Relaxed point defects in CdSn4Se5 (P3m1)

Each is one defect in a periodic cell, named by the atoms that it adds and removes. Nearby atoms may have rearranged, and its site needn't be the most stable one. Unless it was free, the lattice is the bulk crystal's, which may come from another functional.

Cd in place of one Se atom (Cd8Se34Sn28, charge -4), loosely relaxed in r2SCAN+rVV10:
70
Lattice="-8.4429 7.3118 0 -10.5536 -3.6559 0 -2.1107 3.6559 18.0537" pbc="T T T"
Se -8.475 0.002 0.01
Se -4.251 0.03 0.03
Se -10.584 3.681 0.003
Se -0.065 0.035 0.091
Se -6.355 3.62 0.116
Se -14.8 3.704 0.1
Sn -10.589 1.24 1.43
Sn -8.483 -2.424 1.537
Sn -14.8 1.237 1.536
Sn -6.361 1.226 1.548
Sn -2.127 1.241 1.531
Sn -12.692 4.911 1.536
Sn -8.465 4.879 1.53
Se -10.614 -1.183 3.586
Se -6.319 -1.23 3.6
Se -16.888 2.433 3.565
Se -8.467 2.447 3.586
Se -4.27 2.442 3.61
Se -12.67 2.456 3.579
Se -10.574 6.119 3.586
Sn -14.77 3.65 5.146
Sn -10.567 3.659 5.142
Sn -6.344 3.651 5.139
Sn -8.457 7.335 5.138
Sn -12.687 0.004 5.15
Sn -8.46 -0.01 5.151
Sn -4.23 -0.019 5.166
Se -14.784 1.24 7.126
Se -10.539 1.246 7.114
Se -6.371 1.206 7.131
Se -2.102 1.215 7.105
Se -16.898 4.881 7.075
Se -12.666 4.878 7.138
Se -8.459 4.91 7.149
Sn -10.54 -1.207 8.664
Sn -4.19 2.399 8.72
Sn -8.471 2.455 8.717
Sn -6.299 6.135 8.677
Sn -12.693 2.481 8.787
Sn -14.728 6.124 8.775
Sn -10.558 6.06 8.783
Se -12.667 -0.03 10.557
Se -8.439 0.003 10.616
Se -8.406 7.286 10.569
Se -12.738 7.38 10.594
Se -14.722 3.627 10.702
Se -10.553 3.664 10.659
Se -6.321 3.67 10.658
Sn -14.758 1.256 12.243
Sn -6.259 1.26 12.213
Sn -8.462 4.822 12.244
Sn -10.299 8.629 12.228
Sn -10.539 0.941 12.325
Sn -12.635 4.884 12.324
Sn -17.074 4.985 12.251
Cd -18.994 6.024 14.054
Se -12.719 2.503 14.234
Se -6.251 5.971 14.236
Se -4.192 2.37 14.291
Se -8.376 2.471 14.268
Se -10.489 5.964 14.345
Se -14.743 6.141 14.308
Cd -10.538 3.536 15.42
Cd -6.251 3.585 15.439
Cd -14.822 3.709 15.387
Cd -12.582 7.251 15.402
Cd -12.457 -0.059 15.461
Cd -17.091 7.231 15.473
Cd -8.349 7.429 15.471
Se -14.814 3.681 18.036

Cd in place of one Se atom (Cd8Se34Sn28, charge -1, atomic moments summing to 0.5 μB), relaxed in r2SCAN+rVV10:
70
Lattice="-8.4429 7.3118 0 -10.5536 -3.6559 0 -2.1107 3.6559 18.0537" pbc="T T T"
Se -12.672 0.014 0
Se -8.445 0.014 0.01
Se -4.241 0.032 0.027
Se -14.783 3.676 0.014
Se -10.545 3.691 -0.001
Se -6.338 3.64 0.2
Se -8.475 7.337 0.171
Sn -10.557 1.231 1.418
Sn -8.426 -2.404 1.507
Sn -6.342 1.188 1.54
Sn -14.743 1.261 1.504
Sn -2.154 1.262 1.511
Sn -12.659 4.886 1.457
Sn -8.447 4.898 1.595
Se -10.564 -1.192 3.578
Se -6.321 -1.231 3.607
Se -16.884 2.433 3.573
Se -8.449 2.417 3.604
Se -12.652 2.464 3.589
Se -4.245 2.452 3.614
Se -10.575 6.111 3.603
Sn -12.655 0.005 5.101
Sn -8.44 -0.01 5.109
Sn -4.218 0.002 5.121
Sn -14.749 3.648 5.09
Sn -6.334 3.646 5.101
Sn -10.545 3.651 5.1
Sn -8.443 7.32 5.08
Se -10.544 1.246 7.143
Se -6.321 1.208 7.131
Se -2.102 1.229 7.139
Se -12.66 4.856 7.145
Se -14.776 1.212 7.157
Se -16.888 4.876 7.154
Se -8.441 4.921 7.167
Sn -10.526 -1.21 8.63
Sn -4.213 2.435 8.663
Sn -12.667 2.462 8.701
Sn -8.429 2.47 8.665
Sn -14.72 6.102 8.679
Sn -10.539 6.083 8.698
Sn -6.308 6.104 8.671
Se -8.4 0.018 10.633
Se -8.443 7.304 10.633
Se -12.722 0.017 10.69
Se -10.476 3.647 10.668
Se -6.304 3.648 10.728
Se -14.714 3.67 10.719
Se -12.625 7.306 10.753
Sn -10.468 1.155 12.157
Sn -6.285 1.24 12.229
Sn -16.928 4.942 12.154
Sn -12.615 4.885 12.245
Sn -10.384 8.584 12.19
Sn -14.713 1.216 12.27
Sn -8.401 4.881 12.27
Cd -18.859 6.176 13.971
Se -8.404 2.488 14.316
Se -14.691 5.931 14.277
Se -4.356 2.477 14.382
Se -10.593 6.018 14.362
Se -12.649 2.034 14.536
Se -6.63 6.388 14.537
Cd -14.75 3.469 15.396
Cd -10.623 3.535 15.411
Cd -6.404 3.888 15.437
Cd -16.786 7.289 15.399
Cd -12.711 7.297 15.408
Cd -8.91 7.698 15.691
Cd -10.473 10.33 15.67

Cd in place of one Se atom (Cd8Se34Sn28, charge -3, atomic moments summing to 0.5 μB), relaxed in r2SCAN+rVV10:
70
Lattice="-8.4429 7.3118 0 -10.5536 -3.6559 0 -2.1107 3.6559 18.0537" pbc="T T T"
Se -8.467 -0.006 0.004
Se -4.251 0.027 0.024
Se -10.573 3.67 0.004
Se -0.051 0.029 0.128
Se -6.352 3.622 0.086
Se -14.789 3.698 0.08
Sn -10.584 1.229 1.436
Sn -8.452 -2.417 1.539
Sn -14.791 1.231 1.508
Sn -6.364 1.219 1.518
Sn -2.152 1.245 1.527
Sn -12.674 4.904 1.515
Sn -8.464 4.86 1.525
Se -10.6 -1.193 3.586
Se -6.318 -1.229 3.607
Se -16.89 2.435 3.569
Se -8.466 2.434 3.589
Se -4.266 2.449 3.61
Se -12.672 2.451 3.571
Se -10.566 6.114 3.582
Sn -12.679 0.003 5.14
Sn -8.462 -0.012 5.146
Sn -4.222 -0.021 5.143
Sn -14.769 3.648 5.125
Sn -10.565 3.645 5.116
Sn -6.342 3.647 5.131
Sn -8.446 7.326 5.119
Se -14.783 1.214 7.138
Se -10.523 1.247 7.103
Se -6.355 1.21 7.142
Se -2.104 1.244 7.126
Se -16.901 4.868 7.1
Se -12.663 4.881 7.145
Se -8.466 4.908 7.155
Sn -10.543 -1.205 8.628
Sn -4.192 2.41 8.713
Sn -8.457 2.461 8.678
Sn -14.717 6.102 8.737
Sn -6.298 6.122 8.666
Sn -12.678 2.457 8.764
Sn -10.559 6.063 8.753
Se -12.68 -0.003 10.595
Se -8.394 0.028 10.641
Se -12.748 7.313 10.626
Se -8.386 7.319 10.57
Se -14.683 3.579 10.651
Se -10.559 3.719 10.652
Se -6.333 3.656 10.694
Sn -6.254 1.234 12.238
Sn -8.452 4.84 12.25
Sn -17.015 4.977 12.195
Sn -10.311 8.594 12.195
Sn -10.483 0.984 12.284
Sn -14.745 1.246 12.267
Sn -12.638 4.874 12.264
Cd -18.945 6.007 13.988
Se -12.716 2.375 14.35
Se -8.36 2.548 14.28
Se -10.605 5.961 14.326
Se -6.335 6.059 14.318
Se -4.104 2.423 14.389
Se -14.855 6.142 14.383
Cd -10.561 3.543 15.414
Cd -6.207 3.649 15.435
Cd -14.802 3.683 15.394
Cd -12.671 7.269 15.401
Cd -17.17 7.392 15.47
Cd -8.549 7.406 15.454
Cd -12.368 -0.14 15.567
Se -14.808 3.671 18.049

Sn in place of one Se atom (Cd7Se34Sn29, charge -2), loosely relaxed in r2SCAN+rVV10:
70
Lattice="-8.4429 7.3118 0 -10.5536 -3.6559 0 -2.1107 3.6559 18.0537" pbc="T T T"
Se -12.69 0.018 0.025
Se -8.463 0 0.032
Se -10.569 3.675 0.037
Se -4.242 0.021 0.068
Se -0.06 0.033 0.074
Se -6.347 3.62 0.081
Se -14.767 3.696 0.072
Sn -8.459 -2.423 1.503
Sn -14.787 1.236 1.504
Sn -10.571 1.235 1.478
Sn -6.353 1.227 1.533
Sn -2.124 1.24 1.53
Sn -12.679 4.895 1.536
Sn -8.457 4.884 1.507
Se -10.577 -1.201 3.586
Se -6.328 -1.234 3.598
Se -16.89 2.433 3.586
Se -12.666 2.443 3.575
Se -8.46 2.442 3.589
Se -4.253 2.446 3.606
Se -10.558 6.107 3.587
Sn -12.67 0.001 5.119
Sn -8.45 -0.009 5.123
Sn -4.222 -0.01 5.125
Sn -14.774 3.646 5.116
Sn -10.556 3.649 5.11
Sn -6.338 3.655 5.125
Sn -8.443 7.319 5.114
Se -14.786 1.223 7.148
Se -10.531 1.232 7.119
Se -6.339 1.211 7.149
Se -2.113 1.233 7.119
Se -16.892 4.863 7.105
Se -12.672 4.875 7.16
Se -8.462 4.891 7.159
Sn -10.541 -1.209 8.646
Sn -4.206 2.41 8.684
Sn -12.676 2.468 8.739
Sn -8.461 2.461 8.688
Sn -14.739 6.103 8.738
Sn -10.56 6.077 8.74
Sn -6.302 6.12 8.675
Se -12.641 -0.023 10.661
Se -8.469 -0.009 10.683
Se -14.712 3.608 10.672
Se -10.539 3.703 10.656
Se -6.33 3.658 10.695
Se -12.738 7.323 10.651
Se -8.432 7.328 10.661
Sn -14.758 1.25 12.228
Sn -6.299 1.233 12.217
Sn -12.652 4.889 12.22
Sn -8.455 4.852 12.216
Sn -10.545 1.021 12.305
Sn -17.039 4.967 12.281
Sn -10.376 8.615 12.271
Se -4.255 2.395 14.333
Se -12.72 2.473 14.319
Se -8.398 2.483 14.326
Se -6.258 6.01 14.312
Sn -18.989 6.064 14.275
Se -14.692 6.123 14.331
Se -10.53 5.989 14.355
Cd -10.56 3.564 15.447
Cd -14.803 3.704 15.439
Cd -12.674 -0.001 15.462
Cd -6.299 3.624 15.494
Cd -8.392 7.249 15.463
Cd -16.857 7.314 15.46
Cd -12.577 7.286 15.454

Sn in place of one Cd atom (Cd6Se35Sn29, charge +2), relaxed in r2SCAN+rVV10:
70
Lattice="-8.4429 7.3118 0 -10.5536 -3.6559 0 -2.1107 3.6559 18.0537" pbc="T T T"
Se -12.692 0.038 0.087
Se -8.464 0.004 0.07
Se -4.237 0.026 0.068
Se -14.773 3.655 0.084
Se -10.567 3.681 0.095
Se -8.465 7.3 0.109
Sn -8.449 -2.426 1.533
Sn -10.561 1.239 1.535
Sn -6.35 1.202 1.482
Sn -14.775 1.262 1.523
Sn -2.126 1.261 1.53
Sn -12.672 4.905 1.529
Sn -8.504 4.909 1.55
Se -12.722 2.413 3.541
Se -10.508 6.065 3.542
Se -10.557 -1.22 3.586
Se -6.34 -1.152 3.552
Se -8.471 2.437 3.612
Se -4.221 2.435 3.603
Se -16.886 2.457 3.599
Sn -12.663 -0.01 5.078
Sn -8.455 0.013 5.087
Sn -4.219 0.011 5.061
Sn -10.555 3.646 5.08
Sn -14.773 3.665 5.069
Sn -6.327 3.659 5.082
Sn -8.424 7.324 5.088
Se -14.783 1.236 7.125
Se -10.54 1.22 7.135
Se -6.308 1.211 7.114
Se -2.119 1.216 7.147
Se -12.674 4.876 7.146
Se -8.461 4.857 7.135
Se -16.899 4.868 7.159
Sn -10.545 -1.214 8.648
Sn -12.663 2.436 8.62
Sn -8.421 2.437 8.633
Sn -4.209 2.444 8.624
Sn -14.755 6.103 8.635
Sn -10.546 6.097 8.644
Sn -6.328 6.099 8.645
Se -12.686 0.027 10.744
Se -8.457 0.003 10.715
Se -10.55 3.625 10.739
Se -6.328 3.649 10.725
Se -14.747 3.656 10.729
Se -12.68 7.294 10.715
Se -8.449 7.3 10.713
Sn -10.546 1.198 12.214
Sn -6.332 1.213 12.224
Sn -8.421 4.829 12.168
Sn -16.859 4.889 12.165
Sn -12.646 4.884 12.212
Sn -4.227 4.883 12.222
Sn -10.579 8.53 12.165
Se -12.644 2.399 14.404
Se -8.436 2.397 14.38
Se -4.223 2.435 14.379
Se -18.99 6.066 14.413
Se -14.745 6.073 14.373
Se -10.544 6.104 14.418
Se -6.302 6.103 14.399
Sn -8.419 7.288 15.432
Cd -12.716 -0.018 15.546
Cd -10.526 3.582 15.509
Cd -6.348 3.59 15.507
Cd -14.693 3.675 15.525
Cd -16.812 7.285 15.519
Cd -12.7 7.346 15.526
Se -8.506 7.356 17.989

Sn in place of one Cd atom (Cd6Se35Sn29, charge +1, atomic moments summing to 0.7 μB), relaxed in r2SCAN+rVV10:
70
Lattice="-8.4429 7.3118 0 -10.5536 -3.6559 0 -2.1107 3.6559 18.0537" pbc="T T T"
Se -12.714 0.029 0.062
Se -8.464 0.026 0.063
Se -4.248 0.036 0.06
Se -14.794 3.654 0.072
Se -10.562 3.679 0.076
Se -6.402 3.698 0.131
Se -8.456 7.299 0.087
Sn -8.456 -2.409 1.513
Sn -10.58 1.24 1.505
Sn -6.359 1.221 1.547
Sn -2.13 1.25 1.505
Sn -12.681 4.905 1.504
Sn -14.789 1.256 1.563
Sn -8.497 4.911 1.587
Se -10.56 -1.22 3.587
Se -6.343 -1.2 3.584
Se -12.68 2.44 3.576
Se -8.459 2.428 3.603
Se -4.228 2.442 3.599
Se -16.896 2.453 3.599
Se -10.566 6.101 3.587
Sn -12.657 0.001 5.086
Sn -8.453 -0.002 5.092
Sn -4.229 0.011 5.084
Sn -14.774 3.661 5.086
Sn -10.56 3.659 5.091
Sn -6.333 3.66 5.095
Sn -8.446 7.328 5.094
Se -14.776 1.219 7.138
Se -10.552 1.227 7.138
Se -6.333 1.216 7.137
Se -2.121 1.226 7.142
Se -12.667 4.872 7.146
Se -8.456 4.864 7.144
Se -16.883 4.863 7.151
Sn -12.661 2.436 8.642
Sn -8.433 2.446 8.649
Sn -4.208 2.441 8.645
Sn -10.556 -1.211 8.652
Sn -14.763 6.094 8.65
Sn -10.541 6.086 8.661
Sn -6.314 6.101 8.661
Se -12.646 -0.007 10.709
Se -8.44 -0.008 10.716
Se -14.774 3.639 10.708
Se -6.332 3.645 10.725
Se -10.555 3.67 10.711
Se -12.674 7.3 10.718
Se -8.444 7.305 10.698
Sn -10.544 1.178 12.216
Sn -6.328 1.213 12.228
Sn -8.434 4.843 12.176
Sn -16.853 4.874 12.17
Sn -12.629 4.891 12.226
Sn -4.231 4.884 12.233
Sn -10.568 8.531 12.167
Se -6.226 6.036 14.286
Se -10.585 6.061 14.335
Se -18.983 6.159 14.307
Se -12.638 2.404 14.376
Se -8.424 2.423 14.375
Se -4.2 2.413 14.377
Se -14.766 6.068 14.373
Cd -12.681 -0.017 15.518
Cd -14.713 3.645 15.497
Cd -10.531 3.603 15.498
Cd -6.311 3.602 15.495
Cd -16.839 7.304 15.503
Cd -12.685 7.302 15.504
Sn -8.394 7.296 15.459

One interstitial Cd atom (Cd17Se80Sn64, charge +2), relaxed in r2SCAN+rVV10:
161
Lattice="16.8858 0 0 8.4429 14.6235 0 0 0 18.0537" pbc="T T T"
Se 6.424 3.707 0.101
Se 10.571 3.668 0.107
Se 14.771 3.667 0.106
Se 18.921 3.71 0.091
Se 8.457 7.32 0.106
Se 12.67 7.315 0.085
Se 16.882 7.321 0.108
Se 21.11 7.358 0.131
Se 10.56 10.96 0.107
Se 14.778 10.964 0.107
Se 19.008 10.979 0.082
Se 23.215 10.975 0.082
Se 12.673 14.544 0.102
Se 16.928 14.607 0.133
Se 21.112 14.622 0.081
Se 25.295 14.603 0.129
Sn 10.586 1.212 1.545
Sn 14.741 1.211 1.543
Sn 12.665 4.874 1.52
Sn 10.556 8.52 1.52
Sn 14.771 8.525 1.52
Sn 6.345 8.552 1.544
Sn 18.98 8.558 1.543
Sn 8.423 12.15 1.543
Sn 16.902 12.154 1.543
Sn 21.107 12.183 1.521
Sn 8.551 4.931 1.623
Sn 16.773 4.93 1.627
Sn 12.659 12.052 1.631
Sn 1.99 1.142 1.666
Sn 6.447 1.142 1.67
Sn 4.211 5.006 1.668
Se 4.23 2.447 3.645
Se 8.44 2.43 3.624
Se 16.908 2.432 3.62
Se 6.317 6.099 3.621
Se 10.538 6.089 3.632
Se 14.804 6.095 3.634
Se 19.025 6.102 3.622
Se 12.672 9.777 3.636
Se 21.115 9.763 3.629
Se 10.554 13.435 3.618
Se 14.793 13.432 3.624
Se 19.009 13.412 3.63
Se 23.224 13.412 3.628
Se 12.674 2.451 3.657
Se 8.453 9.753 3.655
Se 16.889 9.755 3.655
Sn 4.218 0.001 5.138
Sn 2.12 3.64 5.141
Sn 6.316 3.636 5.141
Sn 10.558 3.625 5.146
Sn 14.766 3.628 5.145
Sn 8.423 7.313 5.144
Sn 12.654 7.29 5.115
Sn 16.89 7.321 5.145
Sn 21.103 7.331 5.141
Sn 10.531 10.952 5.145
Sn 14.79 10.954 5.148
Sn 18.997 10.96 5.122
Sn 23.21 10.959 5.121
Sn 16.91 14.599 5.144
Sn 21.107 14.607 5.12
Sn 25.302 14.6 5.14
Se 2.125 1.23 7.198
Se 6.341 1.229 7.198
Se 10.565 1.231 7.198
Se 14.786 1.23 7.199
Se 4.234 4.881 7.197
Se 8.464 4.889 7.209
Se 12.677 4.888 7.16
Se 16.893 4.887 7.212
Se 6.346 8.539 7.199
Se 10.572 8.54 7.155
Se 14.778 8.535 7.157
Se 19.006 8.539 7.201
Se 8.455 12.194 7.2
Se 12.674 12.191 7.21
Se 16.893 12.193 7.2
Se 21.118 12.194 7.229
Sn 4.233 2.436 8.698
Sn 8.447 2.442 8.698
Sn 12.676 2.432 8.685
Sn 16.904 2.442 8.698
Sn 6.347 6.08 8.699
Sn 10.567 6.091 8.688
Sn 14.785 6.09 8.689
Sn 19.007 6.081 8.7
Sn 8.454 9.747 8.684
Sn 12.674 9.748 8.688
Sn 16.894 9.745 8.688
Sn 21.118 9.748 8.701
Sn 10.572 13.407 8.699
Sn 14.775 13.406 8.7
Sn 19.008 13.4 8.701
Sn 23.227 13.401 8.7
Se 18.997 10.968 10.75
Se 0.022 0.012 10.799
Se 8.417 0.015 10.795
Se 6.341 3.66 10.763
Se 10.561 3.665 10.759
Se 14.763 3.662 10.76
Se 18.983 3.659 10.762
Se 4.223 7.282 10.795
Se 8.454 7.311 10.761
Se 12.664 7.312 10.769
Se 16.873 7.312 10.759
Se 10.556 10.954 10.76
Se 14.771 10.955 10.76
Se 23.214 10.966 10.754
Se 12.662 14.609 10.76
Se 21.103 14.617 10.755
Sn 8.467 4.878 12.249
Sn 16.868 4.879 12.247
Sn 12.668 12.157 12.25
Sn 2.101 1.202 12.262
Sn 6.347 1.201 12.264
Sn 10.567 1.216 12.275
Sn 14.767 1.215 12.277
Sn 4.225 4.884 12.262
Sn 12.667 4.878 12.278
Sn 6.346 8.53 12.275
Sn 10.565 8.519 12.278
Sn 14.774 8.521 12.278
Sn 18.993 8.53 12.275
Sn 8.444 12.168 12.277
Sn 16.892 12.171 12.276
Sn 21.111 12.178 12.269
Se 8.486 2.401 14.407
Se 12.656 2.43 14.42
Se 16.824 2.403 14.404
Se 6.32 6.149 14.408
Se 10.542 6.089 14.424
Se 14.769 6.09 14.425
Se 18.987 6.152 14.401
Se 8.429 9.749 14.421
Se 12.657 9.747 14.423
Se 16.882 9.749 14.421
Se 21.099 9.739 14.419
Se 10.495 13.372 14.407
Se 14.818 13.372 14.405
Se 18.982 13.406 14.418
Se 23.215 13.405 14.417
Se 4.212 2.434 14.639
Cd 10.563 3.66 15.523
Cd 14.748 3.661 15.522
Cd 6.505 3.753 15.47
Cd 18.812 3.753 15.462
Cd 8.45 7.319 15.522
Cd 12.656 7.307 15.507
Cd 16.861 7.319 15.525
Cd 10.544 10.941 15.523
Cd 14.769 10.942 15.523
Cd 18.996 10.968 15.502
Cd 23.202 10.968 15.503
Cd 12.656 14.416 15.474
Cd 21.099 14.611 15.501
Cd 25.314 14.615 15.547
Cd 21.097 7.314 15.55
Cd 16.883 14.612 15.551
Cd 4.229 2.45 17.339
